Relaxed structures from a DFT study of N on O's site in amorphous In-Zn oxide (In:Zn = 1:2)

They can include metastable forms and reference structures, such as a clean host or a free molecule. Learned potentials proposed many of the starting structures, and made any amorphous part.

A periodic cell (In24NO83Zn48, charge +1), relaxed in r2SCAN:
156
Lattice="12.4378 0 0 0 12.4378 0 0 0 12.4378" pbc="T T T"
Zn 4.388 7.596 0.046
O 12.385 2.012 0.112
In 2.232 2.315 0.07
O 2.032 0.192 0.237
In 11.489 8.257 0.235
In 12.365 12.222 0.171
O 10.243 12.171 0.471
O 6.59 1.018 0.81
Zn 8.553 1.593 0.912
O 4.606 10.804 0.879
O 7.661 10.103 1.08
Zn 10.173 5.33 1.195
Zn 5.769 2.981 1.327
N 8.289 4.5 1.35
Zn 6.399 11.581 1.396
O 3.693 3.001 1.472
O 9.862 7.369 1.562
Zn 2.925 11.683 1.599
O 1.597 5.921 1.653
Zn 7.007 5.965 1.696
Zn 1.821 7.973 1.826
Zn 11.759 2.443 1.899
In 3.632 5.32 1.946
O 7.731 3.201 1.978
O 4.25 7.509 2.031
O 12.346 8.427 2.127
O 9.991 1.683 2.346
O 5.591 4.815 2.31
Zn 4.07 9.447 2.256
O 11.219 4.335 2.447
O 2.198 9.978 2.367
O 12.273 11.951 2.354
Zn 10.261 12.15 2.481
In 8.507 8.934 2.583
O 1.097 2.562 2.761
O 7.158 7.402 3.032
Zn 0.347 10.162 2.983
Zn 11.097 7.4 3.229
O 3.087 0.362 3.257
Zn 1.071 0.615 3.345
In 9.368 3.553 3.312
In 0.735 4.813 3.325
O 6.185 12.109 3.283
O 9.239 10.815 3.411
In 3.193 2.548 3.582
O 2.845 4.687 3.845
Zn 5.377 7.738 3.753
O 4.752 9.59 4.105
Zn 4.484 11.611 4.057
Zn 6.269 1.364 4.19
Zn 6.088 4.665 4.202
O 9.594 7.996 4.26
O 5.229 2.866 4.363
O 12.251 6.443 4.395
O 8.091 4.857 4.478
Zn 7.462 11.324 4.52
O 11.978 9.731 4.745
Zn 8.131 6.855 4.85
O 2.579 7.743 4.969
O 10.057 2.706 5.056
O 5.304 6.307 5.068
O 0.571 0.636 5.198
Zn 0.714 8.163 5.199
O 0.336 3.984 5.286
Zn 3.322 5.993 5.295
O 7.687 9.663 5.347
In 9.882 9.835 5.284
Zn 11.896 2.195 5.374
O 7.408 0.617 5.508
Zn 9.248 1.117 5.69
O 2.901 2.154 5.729
Zn 12.296 11.386 5.848
In 3.536 9.446 5.871
O 4.221 11.704 5.944
Zn 2.46 0.221 6.024
O 10.218 11.926 5.981
O 1.78 10.67 6.101
Zn 8.368 3.949 6.166
Zn 4.673 3.015 6.345
In 11.78 5.562 6.337
In 1.691 3.503 6.846
O 6.364 4.198 6.777
O 3.459 4.74 6.837
O 7.74 7.104 6.811
Zn 5.995 6.16 6.915
O 12.42 7.496 6.913
O 9.958 4.869 7.114
O 8.498 2.388 7.345
O 12.032 2.369 7.344
In 7.316 9.25 7.315
O 9.785 9.474 7.404
Zn 7.125 0.887 7.552
O 5.123 1.546 7.739
O 2.641 8.566 7.685
O 5.15 9.685 7.654
O 12.153 11.486 7.903
O 0.742 5.121 7.987
O 7.682 11.474 8
In 4.664 11.827 7.986
Zn 11.295 8.45 8.1
In 9.899 11.588 8.061
Zn 8.81 6.131 8.182
In 1.587 10.37 8.202
In 10.279 3.045 8.288
Zn 1.377 7.049 8.256
O 2.573 12.289 8.356
In 0.338 0.932 8.648
Zn 3.784 5.446 8.643
O 1.846 2.506 8.749
In 6.616 3.463 8.713
O 5.373 6.745 8.692
Zn 3.704 2.137 9.134
O 10.183 7.132 9.13
O 10.351 1.048 9.161
In 4.071 8.413 9.154
O 4.645 3.884 9.42
O 7.469 8.919 9.442
O 0.319 9.095 9.352
O 8.035 4.785 9.462
O 7.096 1.659 9.586
Zn 0.88 4.007 9.635
O 2.64 6.644 9.703
Zn 9.389 8.795 9.756
Zn 7.057 10.862 9.778
O 11.34 3.913 9.944
O 9.955 10.693 9.989
O 5.272 11.668 10.061
O 2.836 10.246 10.247
Zn 11.857 10.691 10.174
Zn 8.818 1.041 10.341
Zn 6.52 7.344 10.268
Zn 11.033 5.875 10.362
O 0.501 12.357 10.466
Zn 2.537 12.246 10.628
O 3.738 1.43 10.983
O 5.077 8.573 11
Zn 1.46 9.159 11.126
In 5.901 1.068 11.227
O 7.738 12.04 11.161
O 1.807 4.01 11.326
Zn 4.651 4.333 11.272
Zn 11.048 2.745 11.441
Zn 4.502 10.41 11.421
O 12.349 6.809 11.453
In 8.022 4.357 11.576
O 9.173 2.465 11.689
O 9.651 8.752 11.732
O 6.148 3.286 11.81
O 9.765 5.613 11.795
In 1.847 6.072 11.761
O 6.98 6.453 11.951
O 12.371 10.098 12.045
In 9.063 10.746 12.067
O 3.928 5.691 12.291
Zn 8.672 7.231 12.282
O 2.388 8.065 12.37

A periodic cell (In24NO83Zn48, charge +1), relaxed in HSE06:
156
Lattice="12.4378 0 0 0 12.4378 0 0 0 12.4378" pbc="T T T"
Zn 4.372 7.57 0.029
O 12.387 2.013 0.116
In 2.231 2.311 0.051
O 2.032 0.204 0.235
In 11.489 8.266 0.225
In 12.379 12.219 0.17
O 10.277 12.143 0.458
O 6.58 1.029 0.803
Zn 8.533 1.636 0.909
O 4.61 10.795 0.881
O 7.69 10.128 1.088
Zn 10.112 5.352 1.234
Zn 5.758 2.993 1.318
N 8.253 4.514 1.341
Zn 6.392 11.586 1.406
O 3.657 2.996 1.472
O 9.859 7.395 1.559
Zn 2.933 11.684 1.591
O 1.586 5.907 1.659
Zn 6.96 5.989 1.661
Zn 1.803 7.963 1.806
Zn 11.75 2.453 1.893
In 3.611 5.312 1.941
O 7.75 3.251 1.984
O 4.252 7.496 2.021
O 12.338 8.428 2.11
O 9.971 1.678 2.332
O 5.568 4.81 2.295
Zn 4.056 9.43 2.254
O 2.196 9.974 2.35
O 12.283 11.951 2.348
O 11.193 4.334 2.458
Zn 10.269 12.144 2.461
In 8.511 8.94 2.579
O 1.061 2.569 2.818
O 7.16 7.415 3.023
Zn 0.347 10.157 2.974
Zn 11.102 7.424 3.24
O 3.088 0.366 3.253
Zn 1.075 0.61 3.349
In 9.378 3.529 3.328
In 0.72 4.809 3.333
O 6.179 12.105 3.297
O 9.244 10.813 3.415
In 3.178 2.551 3.583
Zn 5.376 7.733 3.747
O 2.832 4.682 3.832
O 4.725 9.575 4.11
Zn 4.481 11.596 4.065
Zn 6.262 1.356 4.205
Zn 6.097 4.655 4.176
O 9.584 8.011 4.251
O 5.219 2.861 4.356
O 12.234 6.429 4.401
O 8.102 4.838 4.48
Zn 7.494 11.346 4.521
O 11.971 9.718 4.739
Zn 8.133 6.851 4.835
O 10.084 2.684 5.05
O 2.578 7.733 5.004
O 5.315 6.291 5.056
O 0.582 0.614 5.203
Zn 0.71 8.151 5.216
O 0.354 3.996 5.306
Zn 3.334 5.978 5.282
In 9.879 9.833 5.288
Zn 11.934 2.2 5.369
O 7.697 9.688 5.371
O 7.425 0.638 5.507
Zn 9.266 1.114 5.712
O 2.898 2.156 5.723
In 3.518 9.442 5.872
Zn 12.294 11.372 5.855
Zn 2.456 0.214 6.017
O 4.198 11.679 5.952
O 10.222 11.912 5.993
O 1.768 10.643 6.116
Zn 8.373 3.952 6.182
Zn 4.679 3.008 6.343
In 11.796 5.551 6.349
O 6.378 4.183 6.801
O 3.467 4.731 6.835
O 7.745 7.107 6.804
In 1.71 3.503 6.85
Zn 6.011 6.151 6.903
O 12.422 7.474 6.925
O 9.978 4.863 7.128
O 12.054 2.35 7.345
In 7.318 9.255 7.317
O 8.523 2.395 7.359
O 9.8 9.475 7.402
Zn 7.127 0.906 7.555
O 5.118 1.51 7.731
O 2.656 8.579 7.7
O 5.162 9.695 7.666
O 12.161 11.486 7.914
O 0.759 5.108 7.983
O 7.702 11.493 7.998
In 4.65 11.813 7.988
Zn 11.303 8.445 8.101
In 9.907 11.58 8.062
Zn 8.825 6.138 8.182
In 1.59 10.366 8.206
In 10.315 3.026 8.266
Zn 1.389 7.047 8.258
O 2.573 12.272 8.362
In 0.352 0.918 8.642
Zn 3.792 5.445 8.64
O 1.852 2.491 8.739
In 6.617 3.494 8.74
O 5.368 6.75 8.675
Zn 3.713 2.126 9.127
O 10.185 7.143 9.14
In 4.086 8.41 9.143
O 10.35 1.046 9.152
O 0.326 9.105 9.347
O 4.644 3.878 9.416
O 7.467 8.925 9.431
O 7.967 4.86 9.496
O 7.083 1.688 9.59
Zn 0.877 3.987 9.625
O 2.644 6.637 9.704
Zn 9.382 8.808 9.755
Zn 7.064 10.884 9.761
O 11.334 3.905 9.932
O 9.959 10.699 9.984
O 5.277 11.678 10.062
Zn 11.861 10.697 10.176
Zn 8.813 1.059 10.329
Zn 6.517 7.34 10.26
O 2.843 10.257 10.26
Zn 11.023 5.875 10.377
O 0.499 12.373 10.467
Zn 2.533 12.247 10.623
O 3.747 1.435 10.984
O 5.064 8.56 10.986
Zn 1.472 9.165 11.126
In 5.904 1.073 11.223
O 7.746 12.05 11.156
O 1.797 4.004 11.324
Zn 4.629 4.307 11.273
Zn 11.046 2.736 11.432
Zn 4.516 10.4 11.415
O 12.347 6.807 11.466
In 8.016 4.377 11.589
O 9.166 2.481 11.682
O 9.661 8.775 11.732
O 6.147 3.294 11.81
O 9.759 5.613 11.806
In 1.836 6.061 11.756
O 6.981 6.493 11.972
O 12.384 10.096 12.04
In 9.067 10.761 12.059
O 3.906 5.667 12.292
Zn 8.692 7.243 12.271
O 2.381 8.042 12.361

A periodic cell (In24NO83Zn48, net moment 1 μB), relaxed in r2SCAN:
156
Lattice="12.4378 0 0 0 12.4378 0 0 0 12.4378" pbc="T T T"
O 12.421 2 0.099
In 2.27 2.325 0.084
Zn 4.402 7.621 0.063
O 2.066 0.184 0.219
In 11.485 8.28 0.221
In 12.399 12.217 0.172
O 10.301 12.053 0.447
O 6.518 0.894 0.695
O 4.572 10.749 0.874
Zn 8.412 1.576 1.003
O 7.653 10.04 1.056
Zn 10.38 5.404 1.165
Zn 5.853 2.945 1.409
N 8.478 4.623 1.353
Zn 6.371 11.509 1.367
O 3.746 3.012 1.482
O 1.657 5.918 1.647
O 9.871 7.4 1.556
Zn 2.919 11.672 1.613
Zn 1.837 7.965 1.819
Zn 11.791 2.465 1.887
In 3.709 5.311 1.957
O 4.264 7.51 2.046
Zn 7.235 5.861 2.062
O 12.356 8.424 2.113
O 10.051 1.674 2.242
Zn 4.075 9.453 2.307
O 11.277 4.348 2.427
O 5.676 4.798 2.366
O 2.196 9.956 2.376
O 12.301 11.954 2.356
Zn 10.275 12.159 2.441
O 7.438 2.479 2.574
In 8.522 8.952 2.595
O 1.146 2.573 2.723
Zn 0.351 10.164 2.981
In 9.218 3.515 3.131
O 7.164 7.454 3.111
Zn 11.117 7.416 3.237
O 6.164 12.063 3.234
O 3.059 0.351 3.268
In 0.77 4.808 3.312
Zn 1.049 0.653 3.374
O 9.25 10.831 3.392
In 3.222 2.532 3.592
O 2.872 4.687 3.848
Zn 5.358 7.736 3.79
Zn 6.517 1.467 3.922
O 4.755 9.595 4.139
Zn 4.514 11.69 4.098
Zn 6.03 4.576 4.319
O 9.619 8.004 4.271
O 5.184 2.79 4.439
O 8.046 4.918 4.436
O 12.287 6.451 4.381
Zn 7.402 11.323 4.512
O 11.977 9.745 4.741
O 9.954 2.733 4.932
Zn 8.163 6.869 4.897
O 2.579 7.742 4.993
O 5.273 6.296 5.084
O 0.486 0.692 5.205
Zn 0.716 8.177 5.195
O 0.327 3.978 5.273
Zn 3.306 5.979 5.322
O 7.69 9.663 5.325
In 9.879 9.865 5.271
Zn 11.779 2.245 5.4
O 7.36 0.61 5.464
Zn 9.206 1.121 5.628
O 2.841 2.126 5.747
Zn 12.265 11.422 5.84
In 3.519 9.468 5.875
Zn 2.416 0.223 6.047
Zn 8.442 3.911 6.049
O 4.187 11.694 5.965
O 10.19 11.944 5.982
O 1.746 10.701 6.097
Zn 4.65 2.937 6.346
In 11.791 5.566 6.314
In 1.653 3.488 6.85
O 6.388 4.205 6.751
O 7.748 7.113 6.842
O 3.441 4.702 6.861
Zn 6.004 6.153 6.902
O 12.42 7.498 6.903
O 9.964 4.877 7.039
O 8.486 2.358 7.281
In 7.305 9.263 7.292
O 11.919 2.44 7.371
O 9.788 9.479 7.383
Zn 7.106 0.863 7.465
O 2.62 8.594 7.685
O 5.147 9.687 7.659
O 5.111 1.555 7.767
O 12.129 11.523 7.899
O 0.73 5.13 7.994
O 7.667 11.469 7.971
In 4.649 11.832 7.996
Zn 11.29 8.457 8.08
In 9.874 11.596 8.061
Zn 8.842 6.093 8.151
Zn 1.382 7.049 8.246
In 1.561 10.398 8.201
In 10.148 3.121 8.378
O 2.582 12.278 8.377
In 6.675 3.416 8.649
O 5.356 6.759 8.649
In 0.202 0.989 8.677
O 1.81 2.493 8.748
Zn 3.805 5.426 8.652
Zn 3.689 2.209 9.147
O 10.198 7.105 9.115
O 10.325 1.067 9.186
In 4.052 8.421 9.152
O 0.306 9.098 9.335
O 8.329 4.513 9.373
O 7.478 8.937 9.403
O 4.74 3.907 9.457
O 7.11 1.629 9.575
Zn 0.871 4.006 9.646
O 2.651 6.641 9.694
Zn 9.386 8.765 9.736
Zn 7.044 10.858 9.753
O 11.351 3.898 9.991
O 9.965 10.657 9.964
O 5.259 11.657 10.059
Zn 6.528 7.372 10.179
O 2.835 10.229 10.236
Zn 11.855 10.691 10.18
Zn 8.811 1.021 10.395
Zn 11.082 5.879 10.351
O 0.49 12.36 10.453
Zn 2.527 12.265 10.582
O 3.724 1.452 10.96
O 5.094 8.565 10.992
Zn 1.466 9.133 11.108
O 7.763 11.985 11.127
In 5.87 1.065 11.178
O 1.801 4.013 11.334
Zn 4.84 4.415 11.306
Zn 4.48 10.4 11.417
Zn 11.03 2.721 11.487
O 12.377 6.815 11.468
In 8.091 4.327 11.583
O 7.08 6.324 11.66
O 9.632 8.692 11.704
O 9.161 2.415 11.773
O 9.846 5.582 11.807
In 1.885 6.059 11.772
O 6.233 3.275 11.887
O 12.404 10.084 12.029
In 9.058 10.694 12.048
O 3.977 5.704 12.298
Zn 8.649 7.16 12.301
O 2.41 8.06 12.361

A periodic cell (In24NO83Zn48, net moment 1 μB), relaxed in HSE06:
156
Lattice="12.4378 0 0 0 12.4378 0 0 0 12.4378" pbc="T T T"
Zn 4.378 7.596 0.049
O 12.423 2.005 0.108
In 2.27 2.323 0.061
O 2.064 0.199 0.216
In 11.494 8.293 0.215
In 12.412 12.221 0.175
O 10.333 12.026 0.441
O 6.508 0.895 0.681
O 4.573 10.742 0.875
Zn 8.392 1.614 0.996
O 7.682 10.059 1.063
Zn 10.38 5.424 1.189
Zn 5.837 2.961 1.404
N 8.46 4.619 1.357
Zn 6.366 11.511 1.373
O 3.709 3.01 1.478
O 9.876 7.406 1.554
Zn 2.924 11.677 1.604
O 1.642 5.905 1.651
Zn 1.823 7.957 1.804
Zn 11.786 2.467 1.893
In 3.683 5.305 1.95
Zn 7.197 5.874 2.036
O 4.253 7.502 2.039
O 12.348 8.427 2.102
O 10.033 1.674 2.232
Zn 4.061 9.443 2.305
O 11.268 4.345 2.439
O 5.646 4.806 2.352
O 2.192 9.956 2.36
O 12.312 11.96 2.356
Zn 10.283 12.158 2.428
O 7.428 2.502 2.568
In 8.53 8.958 2.59
O 1.119 2.577 2.783
Zn 0.351 10.164 2.975
In 9.217 3.509 3.133
O 7.168 7.468 3.095
O 6.159 12.057 3.244
O 3.061 0.356 3.264
In 0.758 4.802 3.323
Zn 11.123 7.438 3.252
Zn 1.055 0.649 3.394
O 9.254 10.827 3.396
In 3.208 2.535 3.594
O 2.859 4.686 3.837
Zn 5.358 7.734 3.78
Zn 6.516 1.468 3.909
O 4.729 9.583 4.144
Zn 4.511 11.684 4.108
Zn 6.033 4.57 4.296
O 9.607 8.021 4.26
O 5.173 2.789 4.422
O 8.048 4.908 4.436
O 12.272 6.437 4.391
Zn 7.428 11.341 4.51
O 11.969 9.735 4.737
O 9.966 2.728 4.923
Zn 8.161 6.868 4.883
O 2.574 7.738 5.024
O 5.284 6.29 5.074
O 0.494 0.683 5.226
Zn 0.707 8.165 5.214
O 0.347 3.987 5.296
Zn 3.32 5.971 5.309
O 7.698 9.685 5.348
In 9.874 9.865 5.273
Zn 11.8 2.256 5.41
O 7.377 0.632 5.452
Zn 9.221 1.123 5.639
O 2.846 2.128 5.746
Zn 12.261 11.414 5.849
In 3.498 9.469 5.872
O 4.168 11.665 5.975
O 10.192 11.936 5.993
Zn 2.414 0.22 6.067
Zn 8.457 3.91 6.052
O 1.732 10.681 6.111
Zn 4.667 2.922 6.337
In 11.809 5.553 6.33
O 6.393 4.188 6.766
O 7.751 7.116 6.836
In 1.679 3.49 6.851
O 3.449 4.702 6.858
Zn 6.02 6.14 6.893
O 12.423 7.477 6.918
O 9.982 4.876 7.047
O 8.496 2.367 7.295
In 7.308 9.264 7.295
O 11.911 2.438 7.382
O 9.804 9.481 7.378
Zn 7.106 0.872 7.452
O 2.636 8.612 7.698
O 5.163 9.69 7.674
O 5.112 1.516 7.753
O 12.135 11.528 7.912
O 0.752 5.118 7.99
O 7.683 11.481 7.964
In 4.644 11.811 8
Zn 8.86 6.1 8.147
Zn 11.3 8.454 8.084
In 9.878 11.585 8.06
Zn 1.398 7.047 8.245
In 1.565 10.401 8.205
In 10.155 3.118 8.375
O 2.593 12.261 8.371
Zn 3.82 5.423 8.65
O 5.363 6.757 8.644
In 0.177 0.989 8.676
O 1.806 2.473 8.73
In 6.685 3.428 8.661
Zn 3.694 2.192 9.131
O 10.198 7.117 9.126
In 4.069 8.414 9.139
O 10.318 1.066 9.178
O 0.315 9.114 9.331
O 4.744 3.894 9.447
O 8.311 4.532 9.384
O 7.479 8.942 9.397
O 7.092 1.646 9.585
Zn 0.865 3.982 9.631
O 2.66 6.639 9.691
Zn 9.382 8.777 9.742
Zn 7.055 10.878 9.737
O 11.345 3.893 9.984
O 9.971 10.662 9.959
O 5.266 11.663 10.06
Zn 6.525 7.381 10.186
O 2.839 10.246 10.247
Zn 11.86 10.702 10.182
Zn 8.8 1.035 10.386
Zn 11.066 5.877 10.366
O 0.483 12.383 10.454
Zn 2.517 12.271 10.571
O 3.729 1.456 10.954
O 5.075 8.553 10.983
Zn 1.479 9.144 11.106
O 7.777 11.984 11.123
In 5.867 1.065 11.174
O 1.792 4.008 11.327
Zn 4.818 4.389 11.301
Zn 4.491 10.393 11.412
Zn 11.028 2.721 11.489
O 12.367 6.807 11.488
In 8.085 4.338 11.588
O 7.095 6.343 11.674
O 9.648 8.712 11.711
O 9.155 2.428 11.764
O 9.841 5.562 11.824
In 1.87 6.048 11.768
O 6.235 3.288 11.891
O 12.417 10.087 12.025
In 9.065 10.705 12.045
O 3.954 5.681 12.296
Zn 8.681 7.164 12.29
O 2.395 8.037 12.351

A periodic cell (In24NO83Zn48, charge -1), relaxed in r2SCAN:
156
Lattice="12.4378 0 0 0 12.4378 0 0 0 12.4378" pbc="T T T"
O 12.425 1.989 0.099
In 2.265 2.329 0.113
Zn 4.438 7.622 0.069
O 2.064 0.177 0.22
In 11.473 8.27 0.21
In 12.396 12.21 0.17
O 10.305 12.021 0.443
O 6.522 0.865 0.677
O 4.564 10.742 0.878
Zn 8.396 1.572 1.014
O 7.64 10.035 1.052
Zn 10.316 5.395 1.165
Zn 5.905 2.974 1.435
N 8.533 4.645 1.385
Zn 6.367 11.502 1.371
O 3.761 3.014 1.488
O 1.686 5.928 1.631
O 9.872 7.494 1.555
Zn 2.914 11.667 1.616
Zn 1.851 7.971 1.801
Zn 11.775 2.493 1.88
In 3.721 5.308 1.958
O 4.282 7.51 2.05
Zn 7.279 5.835 2.102
O 12.374 8.407 2.1
O 10.05 1.662 2.231
Zn 4.083 9.447 2.312
O 12.297 11.938 2.35
O 11.346 4.365 2.387
O 5.671 4.799 2.395
O 2.203 9.954 2.389
Zn 10.268 12.158 2.434
O 7.392 2.364 2.626
In 8.516 8.948 2.593
O 1.17 2.554 2.685
Zn 0.346 10.151 2.966
In 9.131 3.509 3.082
O 7.166 7.453 3.139
Zn 11.106 7.398 3.209
O 6.139 12.021 3.244
O 3.05 0.343 3.276
In 0.771 4.819 3.293
Zn 1.035 0.658 3.355
O 9.237 10.831 3.389
In 3.217 2.532 3.594
Zn 5.36 7.719 3.8
O 2.857 4.688 3.851
Zn 6.457 1.425 3.974
Zn 4.488 11.663 4.1
O 4.745 9.576 4.154
Zn 6.014 4.57 4.341
O 9.63 7.996 4.282
O 12.284 6.46 4.37
O 5.159 2.79 4.476
O 8.005 4.925 4.477
Zn 7.391 11.309 4.518
O 11.976 9.755 4.733
O 9.918 2.738 4.889
Zn 8.166 6.872 4.909
O 2.569 7.736 5.002
O 5.25 6.293 5.108
O 0.459 0.708 5.182
Zn 0.706 8.179 5.172
O 0.317 3.981 5.262
Zn 3.291 5.97 5.333
O 7.686 9.648 5.325
In 9.876 9.867 5.257
Zn 11.742 2.26 5.38
O 7.333 0.581 5.499
Zn 9.178 1.127 5.605
O 2.821 2.12 5.754
Zn 12.254 11.439 5.827
In 3.509 9.461 5.883
Zn 2.408 0.222 6.03
Zn 8.449 3.899 6.045
O 4.18 11.689 5.971
O 10.175 11.955 5.968
O 1.74 10.713 6.092
In 11.789 5.574 6.301
Zn 4.633 2.941 6.379
O 6.369 4.197 6.791
In 1.625 3.477 6.851
O 3.42 4.69 6.875
Zn 6.012 6.148 6.91
O 7.75 7.112 6.859
O 12.433 7.502 6.889
O 9.97 4.875 7.031
O 8.496 2.355 7.276
In 7.306 9.264 7.293
O 11.914 2.444 7.357
O 9.789 9.493 7.364
Zn 7.102 0.872 7.493
O 2.619 8.603 7.689
O 5.147 9.688 7.665
O 5.09 1.549 7.786
O 12.126 11.542 7.879
O 0.722 5.135 7.995
Zn 11.297 8.478 8.043
O 7.664 11.464 7.974
In 9.87 11.604 8.05
In 4.644 11.834 8.001
Zn 8.852 6.082 8.161
Zn 1.385 7.049 8.238
In 1.556 10.412 8.197
In 10.145 3.134 8.388
O 2.581 12.276 8.392
In 0.184 0.999 8.682
In 6.694 3.436 8.689
Zn 3.816 5.42 8.659
O 5.355 6.762 8.652
O 1.805 2.494 8.756
O 10.225 7.12 9.062
O 10.326 1.071 9.179
Zn 3.687 2.22 9.166
In 4.052 8.425 9.159
O 0.298 9.115 9.308
O 8.366 4.501 9.39
O 7.486 8.935 9.397
O 4.751 3.913 9.483
O 7.113 1.618 9.564
Zn 0.886 4.013 9.654
O 2.658 6.643 9.685
Zn 9.399 8.756 9.72
Zn 7.039 10.852 9.753
O 9.968 10.658 9.946
O 11.374 3.895 9.984
O 5.254 11.653 10.066
Zn 6.542 7.373 10.174
O 2.825 10.213 10.238
Zn 11.85 10.687 10.187
Zn 11.141 5.917 10.309
Zn 8.819 1.023 10.403
O 0.484 12.356 10.449
Zn 2.522 12.263 10.585
O 3.718 1.45 10.969
O 5.111 8.572 10.99
Zn 1.447 9.084 11.087
O 7.774 11.979 11.112
In 5.868 1.068 11.177
Zn 4.918 4.439 11.332
O 1.793 4.019 11.353
O 0.015 6.91 11.386
Zn 4.463 10.396 11.422
Zn 11.046 2.742 11.493
O 7.082 6.318 11.645
In 8.162 4.349 11.675
O 9.917 5.66 11.735
O 9.623 8.688 11.676
O 9.183 2.399 11.78
In 1.913 6.066 11.774
O 6.276 3.263 11.895
O 12.41 10.073 12.023
In 9.048 10.677 12.041
O 4.002 5.709 12.296
Zn 8.664 7.138 12.314
O 2.452 8.072 12.356

A periodic cell (In24NO83Zn48, charge -1), relaxed in HSE06:
156
Lattice="12.4378 0 0 0 12.4378 0 0 0 12.4378" pbc="T T T"
O 12.427 1.998 0.109
In 2.266 2.33 0.089
Zn 4.419 7.597 0.056
O 2.063 0.195 0.217
In 11.483 8.282 0.205
In 12.407 12.22 0.173
O 10.334 11.998 0.436
O 6.523 0.854 0.657
O 4.565 10.736 0.878
Zn 8.38 1.598 1.003
O 7.671 10.05 1.058
Zn 10.293 5.406 1.192
Zn 5.9 2.999 1.436
N 8.522 4.634 1.396
Zn 6.363 11.5 1.378
O 3.723 3.015 1.485
O 9.881 7.502 1.549
O 1.677 5.918 1.632
Zn 2.92 11.673 1.607
Zn 1.841 7.964 1.786
Zn 11.769 2.501 1.887
In 3.699 5.301 1.951
O 4.272 7.503 2.044
Zn 7.263 5.83 2.109
O 12.371 8.41 2.089
O 10.035 1.66 2.22
Zn 4.069 9.437 2.309
O 12.308 11.944 2.348
O 11.348 4.37 2.391
O 5.644 4.808 2.392
O 2.2 9.955 2.373
Zn 10.276 12.155 2.421
O 7.375 2.366 2.621
In 8.529 8.948 2.584
O 1.143 2.558 2.747
Zn 0.348 10.151 2.959
In 9.117 3.494 3.078
O 7.171 7.467 3.128
Zn 11.115 7.417 3.221
O 3.053 0.348 3.272
In 0.761 4.815 3.3
O 6.133 12.009 3.256
Zn 1.038 0.654 3.376
O 9.242 10.824 3.392
In 3.199 2.535 3.596
O 2.845 4.689 3.84
Zn 5.359 7.716 3.788
Zn 6.447 1.419 3.968
Zn 4.481 11.654 4.109
O 4.717 9.563 4.158
Zn 6.007 4.564 4.333
O 9.622 8.01 4.271
O 12.275 6.45 4.381
O 5.143 2.786 4.463
O 7.999 4.92 4.476
Zn 7.415 11.322 4.516
O 11.97 9.749 4.729
O 9.922 2.733 4.877
Zn 8.163 6.876 4.898
O 2.562 7.733 5.034
O 5.255 6.291 5.102
O 0.462 0.701 5.202
Zn 0.695 8.169 5.19
O 0.334 3.989 5.281
Zn 3.299 5.962 5.322
O 7.695 9.666 5.348
In 9.873 9.866 5.259
Zn 11.758 2.273 5.388
O 7.347 0.596 5.489
Zn 9.188 1.129 5.619
O 2.82 2.12 5.754
Zn 12.248 11.433 5.836
In 3.487 9.462 5.879
Zn 8.472 3.901 6.04
O 4.161 11.659 5.981
O 10.175 11.947 5.978
Zn 2.404 0.219 6.051
O 1.725 10.697 6.106
In 11.809 5.564 6.314
Zn 4.641 2.927 6.373
O 6.369 4.182 6.803
In 1.643 3.476 6.852
O 3.423 4.686 6.873
Zn 6.026 6.137 6.901
O 7.752 7.115 6.855
O 12.435 7.483 6.904
O 9.989 4.877 7.033
O 8.504 2.365 7.285
In 7.308 9.266 7.297
O 11.904 2.449 7.367
O 9.808 9.495 7.358
Zn 7.101 0.88 7.483
O 2.634 8.624 7.702
O 5.164 9.693 7.684
O 5.089 1.51 7.772
O 12.131 11.549 7.892
O 0.742 5.125 7.99
O 7.68 11.475 7.966
In 9.874 11.593 8.048
In 4.637 11.812 8.006
Zn 11.307 8.476 8.05
Zn 8.871 6.088 8.154
Zn 1.4 7.048 8.238
In 1.558 10.416 8.201
In 10.147 3.137 8.387
O 2.592 12.26 8.387
O 5.359 6.761 8.645
In 0.153 1.002 8.681
O 1.799 2.473 8.74
In 6.707 3.449 8.697
Zn 3.829 5.416 8.655
Zn 3.692 2.202 9.149
O 10.225 7.132 9.075
In 4.066 8.418 9.149
O 10.317 1.073 9.166
O 0.308 9.131 9.308
O 8.361 4.512 9.391
O 7.488 8.941 9.39
O 4.757 3.9 9.472
O 7.094 1.636 9.571
Zn 0.882 3.992 9.64
O 2.668 6.642 9.682
Zn 9.395 8.77 9.724
Zn 7.049 10.871 9.736
O 9.977 10.661 9.938
O 11.371 3.891 9.977
O 5.263 11.66 10.067
Zn 6.538 7.38 10.175
O 2.831 10.233 10.249
Zn 11.856 10.698 10.191
Zn 11.126 5.917 10.324
Zn 8.809 1.039 10.393
O 0.476 12.381 10.45
Zn 2.511 12.27 10.574
O 3.725 1.455 10.963
O 5.094 8.56 10.981
Zn 1.462 9.103 11.09
O 7.794 11.976 11.102
In 5.867 1.069 11.173
O 1.79 4.017 11.344
Zn 4.892 4.409 11.325
O 0.006 6.898 11.407
Zn 4.476 10.389 11.416
Zn 11.044 2.748 11.496
O 7.102 6.333 11.645
In 8.156 4.36 11.693
O 9.912 5.639 11.747
O 9.642 8.709 11.681
O 9.178 2.413 11.769
In 1.901 6.057 11.772
O 6.275 3.272 11.904
O 12.422 10.079 12.022
In 9.057 10.688 12.038
O 3.983 5.686 12.294
Zn 8.693 7.143 12.295
O 2.442 8.052 12.346
